Relaxed surfaces of YCu4Si2 (P42/mnm)

Miller indices refer to the conventional cell with roughly a = 7.3 Å, c = 3.9 Å. A slab's termination, or an adsorbate's site, needn't be the most stable one. Unless it was free, the lattice is the bulk crystal's, which may come from another functional.

A (211) slab (40 Cu, 20 Si and 10 Y atoms), relaxed in r2SCAN:
70
Lattice="8.1949 0 0 -3.5675 9.9138 0 0 0 26.8429" pbc="T T F"
Si 3.212 2.93 7.84
Cu 4.494 0.98 7.888
Si -0.903 2.648 8.059
Cu 2.22 8.585 8.147
Cu 1.098 3.887 8.3
Y 1.355 0.802 8.357
Y 3.707 5.762 8.419
Cu 0.617 6.601 8.541
Si -0.005 8.861 8.573
Cu -1.203 4.896 8.681
Cu -1.827 7.41 8.859
Cu 5.207 3.077 9.105
Si 4.321 8.533 9.109
Cu 6.603 0.765 9.279
Cu 2.767 3.188 10.193
Si 1.472 5.237 10.224
Cu 4.057 0.909 10.305
Si 5.529 4.967 10.529
Cu -0.675 6.267 10.802
Cu -1.107 8.898 10.836
Y 1.927 8.097 10.92
Y -0.345 3.104 10.971
Cu 5.002 7.257 11.035
Cu 4.59 9.84 11.144
Si 1.919 1.265 11.326
Si 6.031 0.983 11.628
Cu 3.414 5.322 11.604
Cu 4.776 3.039 11.808
Cu 0.975 5.543 12.597
Cu 2.302 3.208 12.746
Si -0.356 7.586 12.712
Si 3.723 7.221 13.056
Cu -2.494 8.621 13.175
Y 3.736 0.468 13.421
Cu 0.653 1.292 13.397
Y 6.049 5.425 13.421
Cu 3.25 9.558 13.445
Cu 6.397 2.23 13.668
Si 0.181 3.629 13.787
Si 4.26 3.264 14.131
Cu 1.601 7.642 14.097
Cu 2.928 5.307 14.246
Cu -0.873 7.811 15.035
Cu 0.49 5.528 15.239
Si -2.127 9.867 15.215
Si 1.984 9.585 15.517
Cu 7.509 1.01 15.699
Cu -1.099 3.593 15.808
Y 1.977 2.753 15.923
Y 4.249 7.746 15.872
Cu 5.011 1.952 16.006
Cu 4.579 4.583 16.041
Si -1.625 5.883 16.314
Cu 3.414 0.027 16.538
Si 2.432 5.613 16.619
Cu 1.136 7.662 16.65
Cu 0.868 0.171 17.564
Si -0.417 2.317 17.734
Cu -1.303 7.773 17.738
Cu 5.73 3.44 17.984
Cu 5.106 5.954 18.161
Si 3.909 1.989 18.27
Cu 3.287 4.25 18.302
Y 0.196 5.088 18.424
Y 6.116 0.135 18.486
Cu 2.805 6.964 18.543
Cu 1.683 2.265 18.696
Si 4.807 8.202 18.784
Si 0.692 7.92 19.003
Cu -0.59 9.87 18.955

A (221) slab (40 Cu, 20 Si and 10 Y atoms), relaxed in r2SCAN with the first 28 atoms held:
70
Lattice="10.2508 0 0 5.1254 9.2055 0 0 0 25.6719" pbc="T T F"
Y 5.125 6.352 10.843
Si 8.015 6.352 10.843
Si 12.486 6.352 10.843
Cu 7.335 8.665 10.825
Cu 13.166 8.665 10.825
Cu 2.915 4.038 10.861
Cu 7.335 4.038 10.861
Cu 3.822 1.553 11.136
Cu 6.428 1.553 11.136
Si 5.125 3.519 11.636
Y 10.251 7.94 11.907
Si 10.251 3.155 12.179
Cu 8.948 5.121 12.679
Cu 11.554 5.121 12.679
Si 2.89 0.322 12.972
Si 7.361 0.322 12.972
Y 10.251 0.322 12.972
Cu 2.21 2.636 12.954
Cu 8.041 2.636 12.954
Cu 7.335 7.214 12.99
Cu 13.166 7.214 12.99
Cu 3.822 4.729 13.265
Cu 6.428 4.729 13.265
Si 5.125 6.695 13.764
Y 5.125 1.91 14.036
Si 10.251 6.331 14.308
Cu 8.948 8.297 14.808
Cu 11.554 8.297 14.808
Y 10.251 1.547 7.762
Si 5.125 6.074 7.867
Si 2.219 3.165 8.644
Y 5.125 3.199 8.631
Si 8.032 3.165 8.644
Cu 6.442 7.898 8.58
Cu 14.059 7.898 8.58
Cu 7.23 5.452 8.745
Cu 13.271 5.452 8.745
Cu 2.858 0.883 8.842
Cu 7.393 0.883 8.842
Cu 8.918 7.647 9.118
Cu 11.583 7.647 9.118
Si 5.125 0.346 9.283
Y 10.251 4.805 9.696
Si 10.251 0.018 10.057
Cu 1.298 1.987 10.575
Cu 8.953 1.987 10.575
Cu 2.149 1.185 15.039
Cu 8.102 1.185 15.039
Cu 8.044 5.85 15.006
Cu 12.458 5.85 15.006
Si 2.905 3.539 15.131
Si 7.345 3.539 15.131
Y 10.251 3.535 15.054
Cu 6.397 7.89 15.383
Cu 14.104 7.89 15.383
Si 10.251 0.583 16.029
Y 5.125 5.117 16.283
Si 5.125 0.331 16.709
Cu 3.806 2.241 16.809
Cu 6.444 2.241 16.809
Cu 7.953 9.046 17.023
Cu 12.549 9.046 17.023
Si 7.446 6.75 17.149
Si 13.056 6.75 17.149
Cu 8.146 4.481 17.173
Cu 12.356 4.481 17.173
Cu 1.325 2.084 17.251
Cu 8.926 2.084 17.251
Y 10.251 6.731 17.384
Si 10.251 3.882 18.017

A (110) slab (16 Cu, 8 Si and 4 Y atoms), relaxed in r2SCAN with the first 11 atoms held:
28
Lattice="3.8233 0 0 0 10.2508 0 0 0 24.2478" pbc="T T F"
Cu 1.912 2.915 10.169
Cu 1.912 7.335 10.169
Y 1.912 0 11.472
Si 0 2.236 11.472
Y 0 5.125 11.472
Si 0 8.015 11.472
Cu 1.912 2.915 12.775
Cu 1.912 7.335 12.775
Cu 0 1.303 13.682
Si 1.912 5.125 13.708
Cu 0 8.948 13.682
Cu 1.912 2.276 7.91
Cu 1.912 7.974 7.91
Si 1.912 0 8.409
Cu 0 3.8 8.686
Cu 0 6.451 8.686
Si 1.912 5.125 8.97
Cu 0 1.258 9.247
Cu 0 8.993 9.247
Si 1.912 0 14.387
Cu 0 3.824 14.361
Cu 0 6.427 14.361
Cu 1.912 2.226 15.307
Cu 1.912 8.025 15.307
Y 0 0 16.488
Si 0 2.86 16.555
Y 1.912 5.125 16.573
Si 0 7.391 16.555

A (210) slab (64 Cu, 32 Si and 16 Y atoms), relaxed in r2SCAN:
112
Lattice="7.6467 0 0 0 16.2079 0 0 0 28.2663" pbc="T T F"
Y 0 14.351 7.714
Cu 0 7.605 8.138
Cu 3.823 7.595 8.148
Cu 1.892 11.674 8.426
Cu 5.755 11.674 8.426
Si 0 0.845 8.584
Si 1.911 8.844 8.597
Si 5.736 8.844 8.597
Cu 0 10.142 8.687
Cu 3.823 10.128 8.736
Si 3.823 0.783 8.788
Cu 1.907 6.421 9.065
Cu 5.74 6.421 9.065
Y 1.913 3.011 9.192
Y 5.734 3.011 9.192
Si 2.013 13.699 9.515
Si 5.633 13.699 9.515
Cu 1.877 16.071 9.532
Cu 5.77 16.071 9.532
Si 0 5.234 9.635
Si 3.823 5.237 9.609
Cu 0 12.322 10.006
Cu 3.823 12.291 10.028
Cu 1.914 10.378 10.478
Cu 5.733 10.378 10.478
Cu 3.823 14.901 10.64
Cu 0 14.813 10.676
Cu 0 1.254 10.989
Y 0 7.968 10.951
Y 3.823 7.957 10.957
Cu 3.823 1.271 11.086
Cu 1.912 5.454 11.383
Cu 5.735 5.454 11.383
Cu 0 3.801 11.644
Cu 3.823 3.805 11.632
Si 0 10.777 11.859
Si 3.823 10.757 11.876
Si 1.906 2.434 12.028
Si 5.74 2.434 12.028
Cu 1.907 0.007 12.182
Cu 5.739 0.007 12.182
Y 1.916 12.966 12.394
Y 5.731 12.966 12.394
Cu 1.907 9.677 12.868
Cu 5.739 9.677 12.868
Si 1.911 7.229 13.043
Si 5.736 7.229 13.043
Si 0 15.119 13.047
Si 3.823 15.128 13.047
Cu 0 5.853 13.358
Cu 3.823 5.856 13.361
Cu 1.908 4.165 13.662
Cu 5.738 4.165 13.662
Cu 0 8.379 14.044
Y 0 1.61 14.117
Y 3.823 1.632 14.149
Cu 3.823 8.377 14.057
Cu 0 11.072 14.209
Cu 3.823 11.07 14.223
Cu 1.915 15.284 14.604
Cu 5.731 15.284 14.604
Cu 0 13.594 14.906
Cu 3.823 13.597 14.909
Si 0 4.321 15.22
Si 3.823 4.331 15.219
Si 1.912 12.221 15.223
Si 5.734 12.221 15.223
Cu 1.916 9.772 15.399
Cu 5.731 9.772 15.399
Y 1.907 6.483 15.872
Y 5.739 6.483 15.872
Cu 1.916 3.234 16.084
Cu 5.731 3.234 16.084
Si 1.917 0.807 16.238
Si 5.73 0.807 16.238
Si 0 8.693 16.39
Si 3.823 8.672 16.408
Cu 0 15.645 16.634
Cu 3.823 15.649 16.622
Cu 1.912 13.996 16.883
Cu 5.735 13.996 16.883
Cu 0 1.971 17.181
Cu 3.823 1.988 17.277
Y 0 11.493 17.309
Y 3.823 11.481 17.315
Cu 0 4.549 17.627
Cu 3.823 4.637 17.591
Cu 1.909 9.072 17.788
Cu 5.737 9.072 17.788
Cu 0 7.159 18.238
Cu 3.823 7.128 18.261
Si 3.823 14.216 18.632
Cu 1.946 3.379 18.734
Cu 5.7 3.379 18.734
Si 0 14.213 18.658
Si 1.81 5.751 18.751
Si 5.837 5.751 18.751
Y 1.91 0.23 19.074
Y 5.736 0.23 19.074
Cu 1.916 13.028 19.201
Cu 5.73 13.028 19.201
Si 0 2.458 19.478
Cu 0 9.322 19.53
Cu 3.823 9.307 19.579
Si 3.823 2.396 19.682
Si 1.912 10.605 19.669
Si 5.734 10.605 19.669
Cu 1.932 7.775 19.84
Cu 5.715 7.775 19.84
Cu 3.823 11.844 20.128
Cu 0 11.855 20.118
Y 3.823 5.098 20.552

A (111) slab (64 Cu, 32 Si and 16 Y atoms), relaxed in r2SCAN:
112
Lattice="8.1949 0 0 -3.5675 15.9969 0 0 0 27.5584" pbc="T T F"
Y 7.18 0.811 7.8
Cu 4.204 1.582 8.21
Cu 5.787 3.538 8.218
Cu 2.427 9.557 8.237
Cu 4.019 11.555 8.227
Cu 1.735 2.277 8.626
Cu 4.583 5.808 8.639
Cu 2.777 13.805 8.642
Si 3.551 3.731 8.661
Cu -0.043 10.263 8.652
Si 1.784 11.699 8.698
Si -0.329 3.193 9.142
Y 1.345 5.517 9.071
Y -0.425 13.458 9.099
Si 1.438 15.627 9.144
Si 3.29 7.639 9.157
Si -2.113 11.133 9.161
Si -2.724 15.307 9.232
Si -0.958 7.349 9.305
Cu 2.838 0.429 9.966
Cu 6.617 5.152 9.957
Cu 1.053 8.414 9.963
Cu 4.834 13.119 9.97
Cu 5.198 7.328 10.548
Cu -1.393 9.332 10.548
Cu 0.387 1.335 10.553
Cu 3.408 15.326 10.555
Y 5.493 2.171 10.739
Y 3.741 10.137 10.709
Cu 2.487 2.967 10.901
Cu 4.057 4.943 10.913
Cu 0.698 10.955 10.933
Cu 2.28 12.919 10.924
Cu -0.026 3.774 11.47
Cu 2.735 7.198 11.468
Cu -1.8 11.75 11.479
Cu 0.951 15.202 11.48
Si 1.932 5.017 12.018
Si 0.151 13.019 12.038
Si 3.2 1.118 12.236
Si 6.02 4.631 12.233
Y -0.362 6.867 12.244
Si 1.447 9.109 12.237
Si 4.245 12.602 12.24
Y -2.158 14.857 12.206
Si 7.313 0.698 12.482
Si 5.544 8.703 12.478
Cu 1.085 1.959 13.014
Cu 4.729 6.508 13.021
Cu -0.678 9.963 13.022
Cu 2.96 14.495 13.015
Cu 5.176 0.742 13.566
Cu 6.812 2.782 13.567
Cu 3.404 8.74 13.583
Cu 5.035 10.774 13.584
Y 3.733 3.578 13.776
Y 1.955 11.569 13.782
Cu 0.652 4.373 13.975
Cu 2.283 6.407 13.976
Cu -1.125 12.365 13.991
Cu 0.511 14.405 13.993
Cu 2.728 0.652 14.543
Cu 6.366 5.184 14.536
Cu 0.959 8.639 14.538
Cu 4.603 13.189 14.545
Si 0.144 6.445 15.08
Si -1.626 14.449 15.077
Si 1.442 2.545 15.318
Si 4.24 6.039 15.322
Y 6.049 8.28 15.315
Si -0.333 10.516 15.326
Si 2.487 14.03 15.323
Y 7.846 0.29 15.352
Si 5.537 2.128 15.521
Si 3.756 10.13 15.541
Cu -0.708 3.398 16.08
Cu 2.953 7.95 16.09
Cu -2.482 11.373 16.089
Cu 1.168 15.942 16.078
Cu 3.407 2.229 16.635
Cu 4.99 4.192 16.625
Cu 1.63 10.204 16.646
Cu 3.201 12.18 16.657
Y 1.946 5.011 16.849
Y 0.194 12.976 16.82
Cu -1.115 5.815 17.01
Cu 0.49 7.82 17.011
Cu -2.895 13.812 17.005
Cu -1.288 15.818 17.004
Cu 0.853 2.028 17.588
Cu 4.634 6.734 17.596
Cu -0.93 9.995 17.602
Cu 2.849 14.719 17.593
Si -1.549 7.798 18.254
Si -3.352 15.838 18.327
Si -0.395 4.014 18.397
Si 2.397 7.509 18.401
Si -2.179 11.955 18.417
Si 0.682 15.517 18.414
Y 6.112 1.689 18.459
Y 4.343 9.63 18.487
Cu 2.911 1.342 18.916
Si 3.904 3.448 18.86
Cu 5.731 4.885 18.906
Cu 1.105 9.34 18.919
Si 2.136 11.417 18.898
Cu 3.953 12.87 18.932
Cu 1.668 3.593 19.332
Cu 3.261 5.591 19.322
Cu -0.099 11.609 19.34
Cu 1.483 13.565 19.349
Y -1.493 14.336 19.759

A (201) slab (32 Cu, 16 Si and 8 Y atoms), relaxed in r2SCAN:
56
Lattice="7.2484 0 0 0 10.5362 0 0 0 25.4812" pbc="T T F"
Cu 4.139 0.653 7.958
Cu 4.682 3.312 7.955
Si 5.119 5.595 7.98
Si 1.928 0.008 8.231
Y 3.622 8.107 8.158
Cu 2.521 2.329 8.736
Cu 3 4.943 8.784
Cu 6.565 7.181 9.035
Si 5.827 1.687 9.124
Cu 6.138 9.891 9.057
Y 0.039 4.192 9.351
Si 1.575 6.642 9.516
Cu 0.682 1.05 9.935
Cu 1.146 8.988 9.852
Cu 4.272 3.361 10.389
Cu 4.74 5.975 10.377
Si 5.215 8.339 10.577
Y 3.655 0.303 10.769
Si 2.006 2.792 10.96
Cu 2.975 7.728 11.23
Cu 2.451 5.152 11.263
Cu 6.151 2.079 11.556
Cu 6.643 10.014 11.625
Si 5.702 4.451 11.901
Y 0.027 6.939 12.059
Si 1.612 9.417 12.244
Cu 1.151 1.227 12.573
Cu 0.643 3.851 12.571
Cu 4.268 6.142 12.91
Cu 4.775 8.766 12.908
Si 5.237 0.576 13.237
Y 3.651 3.054 13.422
Si 2.078 5.542 13.58
Cu 2.527 7.914 13.925
Cu 3.019 10.515 13.856
Cu 6.076 4.841 14.218
Cu 6.599 2.265 14.251
Si 5.63 7.201 14.521
Y 0.031 9.69 14.713
Si 1.591 1.654 14.904
Cu 1.116 4.018 15.104
Cu 0.647 6.632 15.092
Cu 4.306 8.943 15.547
Cu 4.77 1.005 15.629
Si 5.2 3.352 15.965
Y 3.663 5.801 16.13
Cu 2.514 0.102 16.424
Cu 2.941 2.813 16.446
Si 2.202 8.306 16.357
Cu 6.624 5.05 16.698
Cu 6.145 7.665 16.745
Y 7.246 1.886 17.323
Si 5.552 9.985 17.25
Si 1.495 4.399 17.501
Cu 1.058 6.681 17.527
Cu 0.515 9.34 17.523

A (221) slab (80 Cu, 40 Si and 20 Y atoms), relaxed in r2SCAN:
140
Lattice="10.5362 0 0 0.563 17.9123 0 0 0 25.9437" pbc="T T F"
Y 1.274 0.697 7.765
Si 2.741 7.377 7.926
Si 8.331 16.378 7.909
Si 1.656 3.41 8.635
Y 0.288 5.933 8.604
Y 5.781 15.032 8.605
Cu 10.551 16.098 8.648
Si 4.358 17.511 8.645
Cu 8.711 0.491 8.652
Cu 3.225 5.229 8.726
Cu 4.93 7.081 8.735
Cu 3.633 9.402 8.724
Cu 6.751 17.9 8.741
Si 9.415 8.405 8.822
Cu 1.171 8.887 8.764
Si 7.14 12.545 8.818
Cu 8.771 14.248 8.768
Cu 9.89 2.857 8.86
Cu 7.659 6.866 8.919
Cu 4.899 11.851 8.919
Cu 2.659 15.851 8.864
Cu 7.33 2.543 9.089
Cu 6.041 4.848 9.102
Cu 2.319 11.525 9.103
Cu 1.036 13.84 9.086
Si 8.336 4.631 9.182
Si 3.347 13.596 9.181
Y 4.187 2.33 9.643
Y 9.698 11.259 9.617
Si 5.602 8.991 9.927
Si 11.081 17.893 10.102
Cu 6.659 11.031 10.549
Cu 1.076 2.077 10.595
Cu 7.888 8.805 10.554
Cu 2.905 17.729 10.595
Si 4.448 5.047 10.744
Si 6.629 1.121 10.773
Si 1.621 10.085 10.752
Si 9.991 13.973 10.771
Cu 9.005 1.642 10.917
Cu 2.074 4.455 10.868
Cu 6.15 6.833 10.904
Y 2.998 7.541 10.93
Cu 4.051 10.585 10.897
Cu 1.15 15.731 10.913
Y 8.546 16.482 10.925
Cu 5.451 17.32 10.873
Cu 10.477 8.337 10.972
Cu 7.617 13.475 10.974
Cu 9.978 4.103 11.099
Cu 8.78 6.369 11.141
Cu 5.043 13.064 11.143
Cu 3.755 15.27 11.104
Si 0.556 6.124 11.665
Si 6.061 15.152 11.677
Y 6.981 3.896 11.829
Y 1.991 12.829 11.83
Si 2.807 1.563 12.139
Si 8.352 10.519 12.136
Cu 5.145 1.366 12.624
Cu 3.89 3.647 12.612
Cu 10.693 10.35 12.631
Cu 9.423 12.605 12.637
Cu 4.858 6.055 12.933
Cu 2.714 9.892 12.932
Y 0.282 0.157 12.972
Cu 7.689 0.955 12.968
Si 9.408 2.697 12.973
Cu 1.256 3.241 12.976
Si 7.241 6.59 12.974
Cu 8.949 8.334 13.012
Y 5.831 9.113 12.972
Si 4.421 11.636 12.97
Cu 6.805 12.171 13.011
Cu 10.406 14.984 12.967
Si 2.254 15.529 12.971
Cu 3.973 17.271 12.975
Cu 2.239 5.621 13.306
Cu 0.969 7.876 13.313
Cu 7.773 14.579 13.331
Cu 6.517 16.86 13.32
Si 3.31 7.707 13.808
Si 8.855 16.662 13.804
Y 9.672 5.396 14.114
Y 4.681 14.33 14.114
Si 5.601 3.073 14.267
Si 0.57 12.102 14.279
Cu 7.907 2.956 14.839
Cu 6.619 5.162 14.8
Cu 2.882 11.857 14.803
Cu 1.684 14.123 14.845
Y 3.117 1.744 15.019
Cu 10.512 2.495 15.031
Cu 4.045 4.751 14.969
Cu 7.612 7.641 15.046
Cu 1.185 9.889 14.972
Y 8.664 10.685 15.013
Cu 5.513 11.392 15.04
Cu 2.657 16.584 15.026
Cu 6.211 0.905 15.07
Cu 9.589 13.771 15.076
Si 1.671 4.253 15.173
Si 10.042 8.141 15.192
Si 7.214 13.179 15.2
Si 5.033 17.104 15.17
Cu 8.757 0.497 15.349
Cu 10.586 16.148 15.349
Cu 5.003 7.195 15.395
Cu 3.774 9.421 15.39
Si 0.582 0.332 15.841
Si 6.06 9.235 16.016
Y 1.965 6.966 16.327
Y 7.476 15.895 16.3
Si 8.315 4.63 16.762
Cu 9.343 6.7 16.84
Cu 5.622 13.378 16.841
Si 3.326 13.595 16.762
Cu 10.626 4.386 16.858
Cu 4.332 15.682 16.855
Cu 6.763 6.375 17.024
Cu 4.003 11.359 17.025
Cu 9.003 2.375 17.08
Si 4.522 5.681 17.126
Si 2.247 9.821 17.122
Cu 1.772 15.368 17.084
Cu 4.911 0.325 17.202
Cu 2.891 3.978 17.176
Cu 8.029 8.824 17.22
Cu 10.491 9.339 17.179
Cu 6.733 11.145 17.208
Cu 8.437 12.997 17.218
Si 7.304 0.714 17.299
Cu 1.112 2.128 17.296
Y 5.882 3.193 17.339
Y 0.838 12.293 17.34
Si 10.007 14.815 17.308
Cu 2.952 17.735 17.291
Si 3.331 1.848 18.035
Si 8.921 10.849 18.017
Y 10.388 17.528 18.178
